Relaxed point defects in SnCaSe2 (I41/amd)

Each is one defect in a periodic cell, named by the atoms that it adds and removes. Nearby atoms may have rearranged, and its site needn't be the most stable one. Unless it was free, the lattice is the bulk crystal's, which may come from another functional.

Se in place of one Ca atom (Ca11Se25Sn12, charge +2), loosely relaxed in r2SCAN+rVV10:
48
Lattice="-2.9789 -8.9367 5.9831 -2.9789 8.9367 5.9831 -8.9367 2.9789 -5.9831" pbc="T T T"
Sn -8.955 2.962 -5.92
Sn -8.928 0.054 -3.019
Ca -5.986 2.978 -2.989
Sn -8.882 5.894 -2.988
Se -8.934 2.976 -2.929
Se -5.68 2.999 -0.075
Ca -8.922 -3.054 -0.015
Se -11.848 -2.943 -0.032
Se -2.956 -0.002 0.027
Sn -5.921 0.071 0
Sn -5.943 5.883 0.008
Ca -8.96 8.921 -0.008
Se -8.905 0.383 0.058
Se -8.772 5.65 0.057
Se -8.884 2.935 0.299
Se -9.044 2.981 2.712
Se -5.944 -5.956 2.881
Se -9.024 -2.969 2.932
Sn -12.029 2.97 2.902
Sn -5.868 2.966 2.912
Se -8.985 8.933 2.95
Se -3.053 -2.966 2.968
Sn -5.915 -2.933 2.958
Se -11.938 0.004 3.029
Ca -8.976 -0.022 3.007
Se -5.986 0.021 2.997
Ca -2.986 0.002 3.032
Se -3.094 2.975 2.957
Ca -2.986 5.95 3.002
Se -11.903 5.951 3.033
Ca -8.931 5.983 2.994
Se -5.95 5.951 3.015
Sn -5.964 8.901 2.982
Se -8.955 5.997 5.942
Ca -5.793 -5.974 5.972
Se -5.861 -2.996 5.989
Sn -3.021 -2.902 5.979
Se -9.006 -0.039 5.951
Ca -6.088 0.006 5.969
Se -3.228 -0.026 5.968
Se -11.847 2.95 5.993
Sn -3.027 2.922 5.991
Se -5.84 2.976 5.996
Ca -5.96 5.949 5.98
Se -2.989 5.936 5.98
Sn -8.975 2.978 6.062
Se -6.009 -0.004 8.958
Ca -5.92 2.99 8.962

Se in place of one Ca atom (Ca11Se25Sn12, charge -2), loosely relaxed in r2SCAN+rVV10:
48
Lattice="-2.9789 -8.9367 5.9831 -2.9789 8.9367 5.9831 -8.9367 2.9789 -5.9831" pbc="T T T"
Se -8.785 2.997 -3.21
Sn -8.88 0.029 -2.871
Ca -5.871 2.992 -2.869
Sn -8.856 5.918 -2.904
Se -10.279 3.032 -0.929
Se -11.876 -2.97 -0.054
Sn -11.737 5.8 -0.09
Ca -8.895 -3.02 0.028
Sn -6.021 0.036 -0.021
Se -2.908 -0.023 -0.033
Se -5.911 2.99 0.005
Sn -5.997 5.918 -0.022
Se -8.839 -0.142 0.06
Sn -11.882 0.042 0.052
Se -8.811 6.152 0.072
Se -3.011 -2.999 2.926
Ca -8.924 0.041 2.948
Ca -2.988 -0.01 2.86
Sn -5.946 2.991 2.949
Se -3.022 2.994 2.932
Se -8.96 -2.961 2.998
Sn -5.873 -3.02 3.025
Se -5.935 -0.005 3.05
Se -8.956 2.997 3.007
Ca -8.89 5.952 2.967
Se -5.908 5.966 3.037
Se -8.947 8.951 3.011
Se -5.865 -5.966 3.079
Se -11.872 -0.025 3.069
Se -11.843 5.987 3.073
Sn -11.804 2.994 3.209
Se -8.995 0.023 5.905
Sn -14.86 2.975 5.935
Sn -8.894 3.002 5.861
Se -2.964 5.878 5.926
Se -8.886 5.961 5.933
Ca -5.914 -5.959 5.99
Se -5.867 -3.003 6.018
Ca -6.143 -0.007 5.952
Ca -11.931 0.073 6.022
Se -5.89 2.959 6.004
Ca -5.914 5.91 5.971
Se -11.88 2.992 6.199
Se -3.349 -0.075 6.475
Se -5.915 -0.009 8.908
Ca -5.913 -2.98 8.976
Sn -8.85 0.016 8.993
Ca -5.882 2.969 8.956

Se in place of one Ca atom (Ca11Se25Sn12, charge -4), loosely relaxed in r2SCAN+rVV10:
48
Lattice="-2.9789 -8.9367 5.9831 -2.9789 8.9367 5.9831 -8.9367 2.9789 -5.9831" pbc="T T T"
Sn -8.855 -0.035 -2.955
Se -8.933 2.984 -3.022
Ca -5.969 2.962 -2.9
Sn -8.886 5.947 -2.915
Se -8.71 -0.647 -0.178
Ca -8.911 -3.359 -0.062
Sn -11.533 0.456 -0.059
Sn -6.016 5.917 -0.08
Se -11.869 -3.008 -0.038
Sn -6.002 -0.014 -0.041
Se -2.888 0.056 0.031
Se -5.911 2.967 -0.002
Se -8.915 5.983 0.045
Ca -8.995 8.882 -0.049
Sn -11.858 -5.9 0.111
Se -9.598 2.234 0.651
Sn -11.467 2.959 2.413
Ca -8.976 0.221 2.696
Se -8.974 -2.986 2.941
Se -3.028 -2.909 2.902
Se -6.033 0.06 2.932
Ca -2.959 0.056 2.941
Sn -5.944 3.023 2.945
Se -2.99 3.04 2.945
Se -11.84 5.927 2.916
Se -9.009 8.924 2.932
Se -11.906 -0.035 2.993
Ca -8.886 5.976 2.984
Se -5.91 6.034 3.029
Sn -5.911 -2.952 3.102
Se -5.912 -5.876 3.235
Se -8.775 3.135 3.506
Se -3.613 0.161 5.678
Se -9.097 -0.045 5.848
Ca -6.308 0.059 5.933
Sn -2.993 3.003 5.921
Se -2.997 5.939 5.866
Se -5.975 -2.932 6.022
Se -8.875 5.917 5.995
Ca -5.933 6.002 5.968
Ca -5.904 -5.884 6.057
Sn -8.933 2.99 6.136
Se -5.908 3.073 6.082
Se -11.841 2.804 6.157
Ca -5.917 -2.888 8.919
Se -6.056 0.068 8.854
Sn -8.822 0.074 9.002
Ca -5.912 3.021 9.012

Se in place of one Ca atom (Ca11Se25Sn12, charge +1, atomic moments summing to 0.7 μB), loosely relaxed in r2SCAN+rVV10:
48
Lattice="-2.9789 -8.9367 5.9831 -2.9789 8.9367 5.9831 -8.9367 2.9789 -5.9831" pbc="T T T"
Sn -8.961 2.968 -5.923
Sn -8.913 0.052 -3.012
Ca -5.973 2.976 -2.986
Sn -8.882 5.901 -2.976
Se -8.928 2.979 -2.926
Se -5.668 2.986 -0.079
Ca -8.925 -3.06 -0.018
Se -11.849 -2.96 -0.043
Se -2.915 -0.007 0.042
Sn -5.917 0.09 -0.004
Sn -5.966 5.872 -0.007
Ca -8.968 8.921 -0.011
Se -8.872 0.364 0.066
Se -8.836 5.69 0.054
Se -8.902 2.924 0.307
Se -9.017 2.979 2.739
Se -5.936 -5.952 2.885
Se -8.998 -2.971 2.919
Sn -12.016 2.969 2.908
Sn -5.859 2.969 2.911
Se -8.987 8.935 2.935
Se -3.04 -2.968 2.951
Sn -5.911 -2.932 2.969
Se -11.927 -0.006 3.031
Ca -8.964 -0.02 3.005
Se -5.975 0.018 3.001
Ca -2.977 -0.003 3.039
Se -3.045 2.972 2.957
Se -11.9 5.962 3.038
Ca -8.933 5.984 2.986
Se -5.945 5.951 3.017
Ca -2.977 5.954 2.997
Sn -5.944 8.897 2.99
Se -9.019 -0.028 5.943
Se -8.961 5.984 5.935
Ca -5.796 -5.97 5.972
Se -5.888 -2.998 6
Sn -3.045 -2.898 5.966
Ca -6.102 0.002 5.973
Se -3.257 -0.011 5.964
Sn -3.049 2.911 5.981
Se -11.852 2.952 6.016
Se -5.903 2.986 6.008
Se -2.991 5.935 5.969
Ca -5.964 5.953 5.977
Sn -8.977 2.977 6.052
Se -6.018 -0.003 8.948
Ca -5.921 2.988 8.962

Se in place of one Ca atom (Ca11Se25Sn12, charge -3, atomic moments summing to 0.6 μB), loosely relaxed in r2SCAN+rVV10:
48
Lattice="-2.9789 -8.9367 5.9831 -2.9789 8.9367 5.9831 -8.9367 2.9789 -5.9831" pbc="T T T"
Sn -8.907 2.999 -5.881
Sn -8.872 -0.044 -2.976
Se -8.94 2.933 -3.011
Ca -5.984 2.969 -2.909
Sn -8.901 5.906 -2.901
Se -8.78 -0.5 -0.207
Ca -8.917 -3.256 -0.068
Se -11.881 -2.904 -0.056
Sn -6.044 0.011 -0.061
Sn -6.044 5.927 -0.085
Se -2.89 0.044 0.023
Sn -11.789 0.178 -0.03
Se -5.902 3.031 -0.022
Se -8.842 6.011 0.029
Ca -8.972 8.921 -0.046
Se -9.435 2.356 0.949
Sn -11.559 2.923 2.491
Ca -8.968 0.151 2.772
Se -8.995 -2.973 2.925
Se -3.045 -2.944 2.917
Se -6.009 0.04 2.934
Ca -2.965 0.032 2.933
Sn -5.935 3.016 2.918
Se -3.004 3.02 2.929
Se -11.849 5.886 2.911
Se -9.005 8.929 2.921
Sn -5.914 -2.939 3.046
Se -11.913 -0.082 2.99
Ca -8.901 5.981 2.963
Se -5.92 6.004 3.013
Se -5.918 -5.908 3.174
Se -8.785 3.142 3.517
Se -3.433 0.153 5.703
Se -9.04 0.036 5.874
Ca -6.189 0.056 5.911
Sn -3.031 2.968 5.915
Se -2.996 6.004 5.851
Ca -5.912 -5.9 6.026
Se -5.83 -2.933 6.005
Se -5.887 3.063 6.05
Se -8.895 5.979 5.979
Ca -5.942 5.999 5.961
Se -11.839 2.862 6.149
Sn -8.985 2.991 6.171
Se -6.041 0.047 8.837
Ca -5.929 -2.906 8.917
Sn -8.827 0.044 8.98
Ca -5.906 2.997 8.983

Se in place of one Sn atom (Ca12Se25Sn11, charge +2), loosely relaxed in r2SCAN+rVV10:
48
Lattice="-2.9789 -8.9367 5.9831 -2.9789 8.9367 5.9831 -8.9367 2.9789 -5.9831" pbc="T T T"
Sn -8.963 0.058 -2.99
Se -8.915 2.987 -3.017
Sn -8.899 5.903 -2.961
Ca -8.943 -3.001 -0.013
Se -5.965 -2.954 -0.02
Se -8.785 -0.005 0.035
Sn -5.991 -0.014 -0.021
Se -3.126 0.01 -0.045
Se -5.956 2.933 -0.028
Ca -8.903 2.975 -0.036
Se -8.84 5.95 0.033
Sn -6.04 5.964 -0.005
Ca -8.944 8.919 -0.017
Se -8.929 -2.976 2.95
Sn -6.073 8.946 2.943
Ca -8.946 -5.942 2.975
Se -5.942 -5.948 3.025
Sn -5.965 -2.985 2.974
Se -2.924 -2.948 2.985
Se -11.889 0.012 2.995
Ca -8.917 0.003 2.988
Se -5.918 0.007 3.014
Ca -2.924 0.015 2.965
Se -8.986 2.977 2.959
Sn -5.918 2.965 2.97
Se -3.012 2.963 2.975
Ca -8.92 5.946 2.993
Ca -2.975 5.895 3.035
Se -11.89 5.952 3.002
Se -5.935 5.984 3.031
Se -8.866 8.932 2.991
Sn -11.799 2.963 3.114
Se -3.006 -5.699 5.949
Se -8.952 -0.007 5.945
Ca -5.97 -0.003 5.919
Ca -5.961 -5.932 5.974
Sn -3.063 -2.951 6.018
Se -2.97 -0.04 5.954
Se -11.816 2.944 5.992
Sn -3.105 2.922 6.019
Sn -9.026 2.992 5.976
Se -2.993 5.68 5.959
Ca -5.952 5.931 5.979
Se -5.81 -2.943 6.076
Se -5.861 2.943 6.068
Ca -5.951 3.053 9.005
Se -5.932 0.006 9.207
Se -6.292 0.025 11.531

Ca in place of one Se atom (Ca13Se23Sn12, charge +2), loosely relaxed in r2SCAN+rVV10:
48
Lattice="-2.9789 -8.9367 5.9831 -2.9789 8.9367 5.9831 -8.9367 2.9789 -5.9831" pbc="T T T"
Ca -8.18 4.05 -4.1
Sn -8.954 0.575 -2.999
Sn -9.169 6.352 -2.55
Ca -8.89 -2.907 -0.053
Se -3.037 -0.09 0.013
Se -8.939 0.044 0.048
Sn -6.076 -0.03 -0.031
Se -5.969 2.948 -0.015
Ca -2.915 2.927 0.048
Se -11.902 2.987 -0.021
Sn -5.956 5.914 -0.018
Ca -8.935 2.964 0.063
Se -8.929 5.993 0.119
Ca -8.985 9.009 0.117
Sn -6.001 8.874 2.913
Se -9.034 -3.124 2.961
Sn -5.914 -3.016 3.02
Se -2.989 -2.997 2.999
Ca -8.961 -0.059 3.005
Se -5.998 -0.068 3.038
Ca -3.099 -0.073 3.002
Se -8.946 2.948 2.986
Se -3.01 2.919 3
Sn -5.985 2.955 3.04
Sn -11.879 3.094 3.011
Se -11.851 5.813 3.02
Se -5.972 5.898 3.037
Ca -3.044 5.893 2.954
Se -9.001 8.923 3.008
Ca -8.469 -6.109 3.137
Se -5.724 -6.032 3.065
Ca -8.927 5.946 3.061
Se -11.968 -0.029 3.169
Sn -3.319 8.559 5.575
Se -2.963 -5.935 5.915
Sn -3.006 -3.034 5.922
Ca -6.003 -0.07 5.944
Se -8.991 -0.035 5.949
Se -3.067 5.887 5.944
Se -5.927 -3.044 6.016
Se -5.955 2.901 6.036
Sn -8.981 2.961 6.003
Se -8.959 5.924 5.979
Ca -6.027 5.866 6.01
Sn -3.1 2.885 6.067
Se -11.939 3.018 6.175
Se -5.943 -0.065 8.876
Ca -5.828 2.954 8.989

Ca in place of one Se atom (Ca13Se23Sn12, charge +4), loosely relaxed in r2SCAN+rVV10:
48
Lattice="-2.9789 -8.9367 5.9831 -2.9789 8.9367 5.9831 -8.9367 2.9789 -5.9831" pbc="T T T"
Sn -8.948 0.016 -2.964
Sn -9.1 6.386 -2.508
Se -6 2.974 -0.051
Ca -8.836 -2.842 -0.027
Sn -6.038 -0.004 -0.014
Se -8.922 0.08 0.009
Ca -2.912 2.895 0.048
Se -11.893 2.973 -0.002
Sn -5.951 5.923 0.034
Se -2.977 -0.116 0.057
Se -8.926 6.028 0.122
Ca -8.985 9.053 0.113
Ca -8.932 3.007 0.202
Ca -11.1 -4.764 1.741
Ca -3.061 5.834 2.925
Sn -5.999 8.831 2.907
Se -9.082 -3.056 2.966
Sn -5.923 -3.053 3.019
Se -3.014 -3.029 2.993
Se -6.076 -0.092 3.048
Ca -3.25 -0.112 3.011
Ca -8.991 -0.03 3.021
Se -3.032 2.845 2.994
Sn -5.964 2.927 3.049
Se -9.024 3.002 3.048
Sn -11.836 3.073 3.028
Se -5.975 5.863 3.022
Se -11.85 6.17 3.024
Se -9.02 9.004 3.009
Se -5.707 -6.084 3.078
Ca -8.423 -6.023 3.126
Se -11.978 0.067 3.143
Ca -8.892 6.023 3.077
Sn -3.305 8.5 5.55
Se -2.952 -5.899 5.86
Sn -3.035 -3.041 5.915
Sn -3.109 2.862 5.934
Se -3.049 5.813 5.862
Se -5.924 -3.075 6.006
Ca -6.025 -0.103 5.964
Se -8.997 -0.012 5.98
Se -5.936 2.866 6.019
Ca -6.008 5.847 5.992
Se -8.93 5.948 5.983
Sn -8.943 2.974 6.052
Se -11.906 3.07 6.161
Se -6.013 -0.125 8.936
Ca -5.846 2.929 8.966

Ca in place of one Se atom (Ca13Se23Sn12, charge -2), loosely relaxed in r2SCAN+rVV10:
48
Lattice="-2.9789 -8.9367 5.9831 -2.9789 8.9367 5.9831 -8.9367 2.9789 -5.9831" pbc="T T T"
Sn -8.91 0.553 -3.108
Sn -9.957 5.88 -1.666
Se -5.99 3.015 -0.25
Ca -8.905 -2.896 -0.076
Sn -6.035 0.054 -0.084
Ca -8.977 8.795 -0.057
Se -3.053 -0.099 -0.037
Se -8.858 0.115 0.049
Ca -9.029 3.137 0.007
Se -5.993 -2.952 0.068
Sn -11.861 -0.09 0.103
Se -8.353 5.989 0.518
Ca -11.398 -4.322 2.138
Se -3.369 2.813 2.664
Ca -8.492 -6.059 2.912
Se -8.993 -3.056 2.904
Se -2.973 -2.997 2.91
Sn -6.076 2.938 2.925
Se -9.029 8.986 2.932
Se -5.691 -6.05 2.979
Sn -5.81 -3.011 3.032
Se -5.961 -0.089 3.036
Ca -8.933 -0.028 2.961
Ca -3.004 -0.027 3.002
Se -11.813 0.14 2.991
Sn -11.935 2.944 3.047
Se -9.093 2.988 2.967
Ca -2.808 5.693 3.06
Se -5.823 5.858 3.083
Se -11.726 5.987 3.06
Ca -8.862 5.988 3.209
Se -2.942 -5.928 5.752
Ca -5.905 -6.038 5.865
Sn -8.745 -3 5.882
Se -8.964 0.005 5.888
Sn -9.037 2.946 5.877
Se -6.308 2.922 5.873
Ca -5.995 -0.077 5.951
Se -3.052 -0.133 5.995
Ca -6.017 5.883 5.985
Sn -3.179 8.549 5.968
Se -5.707 -3.082 6.077
Se -12.208 2.98 6.123
Se -3.07 5.856 6.069
Sn -3.171 2.757 6.193
Ca -5.732 2.928 8.823
Sn -8.816 -0.106 8.941
Se -5.995 -0.084 8.852

Ca in place of one Se atom (Ca13Se23Sn12, charge -4), loosely relaxed in r2SCAN+rVV10:
48
Lattice="-2.9789 -8.9367 5.9831 -2.9789 8.9367 5.9831 -8.9367 2.9789 -5.9831" pbc="T T T"
Ca -9.038 1.739 -4.122
Sn -8.923 5.267 -3
Sn -9.794 0.086 -1.673
Sn -5.598 -0.001 -0.539
Ca -8.965 -2.765 -0.134
Se -5.941 2.94 -0.081
Ca -8.966 8.897 -0.065
Ca -9.015 2.852 -0.011
Ca -2.961 2.908 0.028
Se -8.948 5.867 0.005
Sn -11.842 6.009 0.022
Sn -11.98 0.115 0.218
Se -2.468 -0.03 0.32
Se -8.141 0.032 0.448
Se -3.355 -2.914 2.755
Se -9.56 9.12 2.82
Se -9.147 -3.024 2.91
Sn -6.06 -2.943 2.946
Se -3.067 2.98 2.912
Se -11.819 5.931 2.881
Ca -8.951 5.971 2.892
Ca -8.729 -5.896 3.034
Se -11.851 0.022 3.026
Sn -5.907 2.926 3.022
Se -9.03 2.987 2.976
Se -5.957 5.961 2.981
Se -5.83 -5.959 3.096
Ca -8.987 0.012 3.126
Se -5.997 0.02 3.132
Ca -3.151 0.001 3.145
Sn -6.015 8.913 3.148
Sn -12.101 3.2 3.208
Sn -14.125 3.537 5.482
Se -2.949 5.902 5.684
Se -8.904 5.939 5.786
Sn -8.984 -3.019 5.883
Se -6.176 -2.989 5.891
Sn -8.766 2.992 5.882
Ca -5.925 6.003 5.892
Se -9.007 -0.058 6.027
Ca -6.009 0.019 5.978
Se -3.054 -5.744 6.076
Se -3.072 0.102 6.05
Se -5.814 3.028 6.053
Se -11.461 2.937 6.223
Ca -5.893 -2.994 8.821
Se -6.315 -0.043 8.775
Ca -5.792 3.104 9.1

Ca in place of one Se atom (Ca13Se23Sn12, charge +3, atomic moments summing to 0.4 μB), loosely relaxed in r2SCAN+rVV10:
48
Lattice="-2.9789 -8.9367 5.9831 -2.9789 8.9367 5.9831 -8.9367 2.9789 -5.9831" pbc="T T T"
Sn -8.941 0.543 -2.904
Sn -9.165 6.309 -2.524
Ca -8.872 -2.888 -0.059
Se -2.995 -0.099 0.05
Sn -6.025 -0.033 -0.012
Se -8.92 0.07 -0.018
Ca -2.913 2.901 0.041
Se -11.901 3.002 -0.017
Se -5.986 2.96 -0.038
Sn -5.947 5.907 -0.011
Ca -8.927 2.998 0.135
Se -8.937 6.008 0.133
Ca -8.99 9.014 0.096
Ca -11.134 -4.838 1.794
Sn -6.014 8.846 2.885
Se -9.012 -3.115 2.953
Sn -5.934 -3.028 3.01
Se -2.945 -2.997 3.016
Ca -8.986 -0.061 2.995
Se -6.038 -0.084 3.039
Ca -3.184 -0.075 3.014
Se -3.014 2.883 3.002
Se -8.977 2.964 3.007
Sn -11.827 3.148 3.019
Ca -3.053 5.841 2.953
Se -11.855 5.905 3.016
Se -5.986 5.877 3.037
Se -9.049 8.957 3.01
Ca -8.424 -6.078 3.141
Se -5.718 -6.053 3.058
Sn -5.997 2.956 3.053
Ca -8.937 5.969 3.068
Se -11.977 -0.056 3.154
Sn -3.306 8.55 5.521
Se -2.96 -5.905 5.884
Sn -3.023 -3.057 5.938
Ca -5.998 -0.096 5.94
Se -3.061 5.882 5.925
Se -5.935 -3.067 6.009
Se -8.99 -0.025 5.96
Se -5.952 2.88 6.028
Sn -3.103 2.879 6.046
Sn -8.963 2.961 6.035
Se -8.947 5.936 5.978
Ca -6.009 5.86 6.007
Se -11.923 3.033 6.186
Se -6.016 -0.106 8.893
Ca -5.829 2.945 8.98

Ca in place of one Se atom (Ca13Se23Sn12, charge +1, atomic moments summing to 0.5 μB), loosely relaxed in r2SCAN+rVV10:
48
Lattice="-2.9789 -8.9367 5.9831 -2.9789 8.9367 5.9831 -8.9367 2.9789 -5.9831" pbc="T T T"
Ca -8.157 4.085 -4.059
Sn -8.952 0.532 -3.089
Sn -9.39 6.236 -2.395
Ca -8.897 -2.902 -0.057
Se -3.038 -0.089 -0.002
Sn -11.922 -0.043 0.029
Sn -6.084 -0.023 -0.044
Se -8.927 0.052 0.045
Ca -2.915 2.929 0.042
Ca -8.939 2.992 0.013
Se -5.968 2.951 -0.046
Sn -5.956 5.906 -0.032
Ca -8.973 8.963 0.047
Se -8.881 5.96 0.23
Sn -5.973 8.86 2.911
Se -9.031 -3.119 2.959
Sn -5.892 -3.005 3.027
Se -2.988 -2.983 2.966
Ca -8.964 -0.053 2.989
Se -5.975 -0.061 3.033
Ca -3.027 -0.047 2.992
Sn -6.018 2.941 3.035
Se -3.154 2.919 2.968
Sn -11.874 3.022 3.001
Se -8.977 2.961 2.985
Se -11.863 5.906 3.021
Se -5.955 5.903 3.042
Ca -2.99 5.887 2.965
Se -8.988 8.927 2.976
Ca -8.455 -6.116 3.112
Se -5.716 -6.022 3.063
Se -11.918 0.079 3.068
Ca -8.931 5.951 3.094
Sn -3.315 8.538 5.629
Se -2.964 -5.936 5.934
Ca -5.993 -0.069 5.941
Se -8.983 -0.035 5.934
Se -3.059 5.866 5.941
Se -5.913 -3.04 6.022
Se -2.966 0.002 5.958
Se -5.946 2.903 6.04
Sn -8.993 2.952 5.979
Se -8.967 5.929 5.99
Ca -6.029 5.868 6.003
Sn -3.099 2.878 6.151
Se -11.938 2.995 6.163
Se -5.942 -0.055 8.868
Ca -5.822 2.966 9.004

Ca in place of one Se atom (Ca13Se23Sn12, charge -3, atomic moments summing to 0.6 μB), relaxed in r2SCAN+rVV10:
48
Lattice="-2.9789 -8.9367 5.9831 -2.9789 8.9367 5.9831 -8.9367 2.9789 -5.9831" pbc="T T T"
Sn -8.944 3.044 -5.709
Sn -8.99 2.899 -2.884
Sn -10.47 0.575 -1.902
Se -2.839 0.153 -0.059
Sn -11.863 5.985 -0.085
Ca -8.979 -2.863 -0.029
Sn -5.901 0.081 0.011
Se -5.891 3.045 -0.035
Ca -8.899 3.089 0.112
Se -8.862 6.063 0.085
Sn -12.076 -0.162 0.342
Se -8.628 0.064 0.299
Ca -11.313 8.71 2.386
Se -3.601 -2.719 2.451
Se -9.287 -2.982 2.91
Sn -6.293 -2.857 2.948
Ca -3.123 0.237 2.908
Se -2.996 3.166 2.9
Se -5.83 6.149 2.924
Ca -8.858 -5.904 3.007
Se -5.91 -5.775 3.031
Sn -11.9 3.01 3.013
Se -8.957 3.024 3.007
Sn -5.798 3.172 2.968
Se -11.83 6.037 3.006
Ca -8.823 5.974 2.961
Se -8.66 8.969 2.971
Ca -8.957 0.03 3.073
Se -6.009 0.216 3.051
Se -11.859 0.17 3.215
Sn -9.081 -2.916 5.749
Se -2.915 6.12 5.708
Se -8.985 6.026 5.834
Ca -5.911 6.117 5.763
Se -2.97 -5.869 5.869
Se -5.894 -2.859 5.888
Se -8.874 0.068 5.926
Ca -5.902 0.169 5.938
Sn -8.952 3.087 5.917
Ca -5.883 -5.84 5.959
Ca -11.753 0.089 5.993
Se -2.994 0.183 6.008
Se -5.79 3.151 5.969
Se -11.744 3.069 6.068
Ca -5.86 -2.796 8.842
Se -5.891 0.221 8.774
Ca -5.872 3.299 8.942
Sn -8.677 0.152 8.973

Sn in place of one Se atom (Ca12Se23Sn13, charge -2), loosely relaxed in r2SCAN+rVV10:
48
Lattice="-2.9789 -8.9367 5.9831 -2.9789 8.9367 5.9831 -8.9367 2.9789 -5.9831" pbc="T T T"
Sn -8.945 2.984 -5.775
Sn -8.903 0.129 -2.964
Sn -8.923 2.974 -2.958
Sn -8.906 5.82 -2.958
Sn -5.983 0.008 -0.067
Ca -8.949 -2.992 -0.01
Se -2.971 -0.001 -0.001
Se -5.94 2.966 -0.023
Ca -8.957 8.929 -0.012
Se -8.903 -0.021 0.062
Ca -8.963 2.97 0.058
Se -8.871 5.957 0.073
Se -3.057 -2.98 2.936
Se -3.075 3.017 2.941
Se -8.912 8.902 2.948
Ca -8.833 -5.966 2.987
Se -8.93 -2.977 2.951
Sn -5.92 -2.987 3.009
Se -11.921 0.043 3.027
Ca -8.973 -0.009 2.982
Se -6.003 0.025 3.012
Ca -3.068 0.003 2.979
Sn -11.976 2.978 3.007
Se -9.011 2.973 2.977
Sn -5.909 2.999 2.992
Se -11.897 5.929 3.032
Ca -8.938 5.95 2.994
Se -5.945 5.974 3.034
Se -5.887 -5.959 3.051
Se -2.973 -5.946 5.912
Sn -8.979 -2.98 5.934
Se -8.971 -0.024 5.899
Ca -5.977 0.009 5.932
Se -3.03 -0.006 5.948
Sn -8.983 2.966 5.921
Se -8.945 5.942 5.928
Se -2.99 5.937 5.908
Ca -5.931 -5.965 5.991
Se -5.912 -2.988 6.003
Sn -3.003 -2.977 5.999
Se -11.809 2.969 6.025
Se -5.879 3.001 6.012
Sn -3.009 2.997 6.005
Ca -5.945 5.969 5.98
Se -6.022 0.011 8.781
Ca -5.946 -2.936 8.962
Sn -8.866 -0.003 9
Ca -5.916 2.962 8.968

Sn in place of one Se atom (Ca12Se23Sn13, charge -1, atomic moments summing to 0.5 μB), relaxed in r2SCAN+rVV10:
48
Lattice="-2.9789 -8.9367 5.9831 -2.9789 8.9367 5.9831 -8.9367 2.9789 -5.9831" pbc="T T T"
Sn -8.877 0.048 -2.993
Sn -8.927 2.977 -2.977
Sn -8.95 5.913 -2.948
Sn -6.013 0 -0.066
Ca -8.953 -2.999 -0.006
Se -2.955 0 -0.017
Se -5.922 2.966 -0.017
Ca -8.952 8.935 -0.018
Se -8.884 -0.016 0.053
Sn -0.105 -0.018 0.139
Ca -8.895 2.979 0.096
Se -8.876 5.962 0.064
Se -3.046 -2.967 2.934
Ca -3.125 0.011 2.943
Se -8.939 8.918 2.939
Ca -8.786 -5.971 3.016
Se -8.969 -2.999 2.952
Sn -5.921 -2.989 3.007
Ca -8.976 -0.02 2.988
Se -6.011 0.019 3.016
Se -11.923 0.053 3.021
Sn -11.952 2.979 3.017
Se -9.006 2.971 2.991
Sn -5.92 3.005 3.011
Se -3.06 3.009 2.952
Se -11.89 5.909 3.029
Ca -8.932 5.955 2.997
Se -5.945 5.971 3.033
Se -5.88 -5.961 3.053
Se -2.975 -5.948 5.923
Sn -8.975 -2.976 5.935
Se -8.964 -0.017 5.91
Ca -5.968 0.008 5.949
Se -2.962 0.003 5.91
Sn -8.989 2.966 5.937
Se -8.953 5.943 5.933
Se -2.994 5.953 5.916
Ca -5.919 -5.951 5.996
Se -5.897 -2.976 6.004
Sn -3 -2.98 5.983
Se -11.859 2.966 6.038
Se -5.889 2.987 6.015
Sn -3.007 2.989 6.001
Ca -5.958 5.954 5.978
Se -6.001 0.014 8.826
Ca -5.951 -2.942 8.96
Sn -8.856 -0.01 8.979
Ca -5.911 2.975 8.973
